Relaxed surfaces of BeNLi (R-3m)

Miller indices refer to the conventional cell with roughly a = 3.0 Å, c = 16.1 Å. A slab's termination, or an adsorbate's site, needn't be the most stable one. Unless it was free, the lattice is the bulk crystal's, which may come from another functional.

A (0001) slab (6 Be, 6 Li and 6 N atoms), relaxed in r2SCAN:
18
Lattice="3.0159 0 0 -1.508 2.6119 0 0 0 28.8411" pbc="T T F"
Li 0 0 7.006
N 1.508 0.871 7.928
Be 0 1.741 8.396
Be 1.508 0.871 9.687
N 0 1.741 10.167
Li 0 0 11.058
Li 0 1.741 12.409
N 0 0 13.3
Be 1.508 0.871 13.784
Be 0 0 15.058
N 1.508 0.871 15.541
Li 0 1.741 16.433
Li 1.508 0.871 17.783
N 0 1.741 18.674
Be 0 0 19.154
Be 0 1.741 20.445
N 0 0 20.913
Li 1.508 0.871 21.835

A (01-12) slab (10 Be, 10 Li and 10 N atoms), relaxed in r2SCAN:
30
Lattice="3.0159 0 0 0 5.6533 0 0 0 25.245" pbc="T T F"
Li 0 1.715 6.711
Be 1.508 4.813 7.33
N 1.508 0.799 7.627
N 0 4.101 7.697
Li 1.508 2.824 8.173
Be 0 0.168 8.302
Be 0 3.97 9.507
Li 1.508 1.138 9.571
N 0 0.001 10.085
N 1.508 3.248 10.187
Be 1.508 4.915 10.745
Li 0 2.15 10.763
Li 0 0.305 12.003
Be 1.508 3.172 12.013
N 1.508 4.838 12.556
N 0 2.446 12.689
Li 1.508 1.326 13.242
Be 0 4.112 13.232
Be 0 2.369 14.5
Li 1.508 5.134 14.482
N 0 4.036 15.058
N 1.508 1.63 15.16
Li 0 0.493 15.674
Be 1.508 3.314 15.738
Be 1.508 1.463 16.943
Li 0 4.461 17.072
N 1.508 3.183 17.548
N 0 0.832 17.618
Be 0 2.471 17.915
Li 1.508 5.569 18.534

A (01-18) slab (14 Be, 14 Li and 14 N atoms), relaxed in r2SCAN:
42
Lattice="3.0159 0 0 0 8.7999 0 0 0 25.242" pbc="T T F"
Li 0 3.318 6.966
N 1.508 4.633 7.279
Be 0 5.407 7.332
Li 1.508 7.666 7.938
N 0 6.625 8.464
Li 1.508 1.41 8.685
Be 1.508 3.559 8.69
Be 1.508 5.704 8.723
N 0 2.608 8.839
N 1.508 4.649 10.103
Li 0 8.094 10.05
Be 0 1.508 10.287
Be 0 3.674 10.255
Li 0 5.907 10.313
N 1.508 0.569 10.421
N 0 2.606 11.671
Be 1.508 1.618 11.816
Li 1.508 6.058 11.843
Be 1.508 8.261 11.82
Li 1.508 3.838 11.854
N 0 7.269 11.98
N 1.508 0.526 13.262
Li 0 1.737 13.399
Li 0 3.956 13.388
Be 0 6.177 13.426
Be 0 8.333 13.422
N 1.508 5.188 13.571
N 0 7.225 14.821
Li 1.508 1.888 14.929
Be 1.508 4.12 14.987
Be 1.508 6.286 14.955
N 0 3.145 15.139
Li 1.508 8.501 15.192
N 1.508 5.186 16.403
Be 0 2.09 16.519
Be 0 4.235 16.552
Li 0 6.384 16.557
N 1.508 1.169 16.778
Li 0 0.129 17.304
Be 1.508 2.388 17.91
N 0 3.161 17.963
Li 1.508 4.476 18.276
